Relaxed crystal structures

SbAsS3 (Cmc21), relaxed in rev-vdW-DF2:
{"group": "Cmc2_1", "cell": {"a": 3.634, "b": 18.715, "c": 7.057}, "sites": [["Sb", "4a", 0, 0.147, 0.204], ["As", "4a", 0, 0.3411, 0.1844], ["S", "4a", 0, 0.0837, 0.5819], ["S", "4a", 0, 0.2548, -0.0562], ["S", "4a", 0, 0.4288, 0.5586]]}

NaLiSnS2 (Cmc21), relaxed in rev-vdW-DF2:
{"group": "Cmc2_1", "cell": {"a": 4.006, "b": 24.768, "c": 4.194}, "sites": [["Li", "4a", 0, 0.2497, 0], ["Na", "4a", 0, 0.1646, 0.5086], ["Sn", "4a", 0, 0.4358, 0.495], ["S", "4a", 0, 0.0607, 0.4021], ["S", "4a", 0, 0.3058, 0.4977]]}

ScAsS3 (Cmc21), relaxed in rev-vdW-DF2:
{"group": "Cmc2_1", "cell": {"a": 3.649, "b": 18.367, "c": 6.399}, "sites": [["Sc", "4a", 0, 0.1674, 0], ["As", "4a", 0, 0.3556, 0.0057], ["S", "4a", 0, 0.0812, 0.332], ["S", "4a", 0, 0.2518, 0.6723], ["S", "4a", 0, 0.4114, 0.3361]]}

InAlSe3 (Cmc21), relaxed in rev-vdW-DF2:
{"group": "Cmc2_1", "cell": {"a": 3.953, "b": 20.283, "c": 6.481}, "sites": [["In", "4a", 0, 0.1639, 0.25], ["Al", "4a", 0, 0.3834, 0.1882], ["Se", "4a", 0, 0.0618, 0.5458], ["Se", "4a", 0, 0.2784, 0.0034], ["Se", "4a", 0, 0.4005, 0.5523]]}

AlSbSe3 (Cmc21), relaxed in rev-vdW-DF2:
{"group": "Cmc2_1", "cell": {"a": 3.985, "b": 21.648, "c": 6.41}, "sites": [["Sb", "4a", 0, 0.1587, 0.218], ["Al", "4a", 0, 0.3886, 0.1559], ["Se", "4a", 0, 0.0617, 0.4932], ["Se", "4a", 0, 0.2884, -0.0028], ["Se", "4a", 0, 0.4144, 0.5154]]}

AlAsSe3 (Cmc21), relaxed in optB88-vdW:
{"group": "Cmc2_1", "cell": {"a": 3.882, "b": 20.386, "c": 6.385}, "sites": [["As", "4a", 0, 0.1617, 0.286], ["Al", "4a", 0, 0.3784, 0.2194], ["Se", "4a", 0, 0.0654, 0.561], ["Se", "4a", 0, 0.2766, 0.0283], ["Se", "4a", 0, 0.4049, 0.5833]]}

GaSbSeS2 (Cmc21), relaxed in optB88-vdW:
{"group": "Cmc2_1", "cell": {"a": 3.907, "b": 21.3, "c": 6.263}, "sites": [["Sb", "4a", 0, 0.1605, 0.247], ["Ga", "4a", 0, 0.3885, 0.1831], ["S", "4a", 0, 0.0675, 0.5154], ["S", "4a", 0, 0.2915, 0.0253], ["Se", "4a", 0, 0.4186, 0.5502]]}

AlSbTeS2 (Cmc21), relaxed in optB88-vdW:
{"group": "Cmc2_1", "cell": {"a": 3.958, "b": 21.16, "c": 6.683}, "sites": [["Sb", "4a", 0, 0.1671, 0.2615], ["Al", "4a", 0, 0.3794, 0.1734], ["S", "4a", 0, 0.076, 0.5372], ["S", "4a", 0, 0.2836, 0.0267], ["Te", "4a", 0, 0.4158, 0.5481]]}

AlSbTeS2 (Cmc21), relaxed in optB88-vdW:
{"group": "Cmc2_1", "cell": {"a": 3.965, "b": 22.761, "c": 5.98}, "sites": [["Sb", "4a", 0, 0.1451, 0.22], ["Al", "4a", 0, 0.4046, 0.1851], ["S", "4a", 0, 0.0609, 0.5111], ["Te", "4a", 0, 0.2956, 0.036], ["S", "4a", 0, 0.4276, 0.5449]]}

InGaSe2S (Cmc21), relaxed in rev-vdW-DF2:
{"group": "Cmc2_1", "cell": {"a": 3.912, "b": 19.94, "c": 6.352}, "sites": [["In", "4a", 0, 0.1617, 0.227], ["Ga", "4a", 0, 0.386, 0.1802], ["Se", "4a", 0, 0.0576, 0.5232], ["Se", "4a", 0, 0.2788, -0.0156], ["S", "4a", 0, 0.3977, 0.5351]]}

Al2TeSe2 (Cmc21), relaxed in optB88-vdW:
{"group": "Cmc2_1", "cell": {"a": 3.943, "b": 20.077, "c": 6.527}, "sites": [["Al", "4a", 0, 0.1712, 0.277], ["Al", "4a", 0, 0.3749, 0.1896], ["Se", "4a", 0, 0.0724, 0.541], ["Se", "4a", 0, 0.2702, -0.0013], ["Te", "4a", 0, 0.3974, 0.5809]]}

GaSbSeS2 (Cmc21), relaxed in rev-vdW-DF2:
{"group": "Cmc2_1", "cell": {"a": 3.878, "b": 21.715, "c": 5.988}, "sites": [["Sb", "4a", 0, 0.1524, 0.226], ["Ga", "4a", 0, 0.3972, 0.1833], ["S", "4a", 0, 0.0617, 0.5032], ["Se", "4a", 0, 0.2946, 0.0259], ["S", "4a", 0, 0.4223, 0.5468]]}
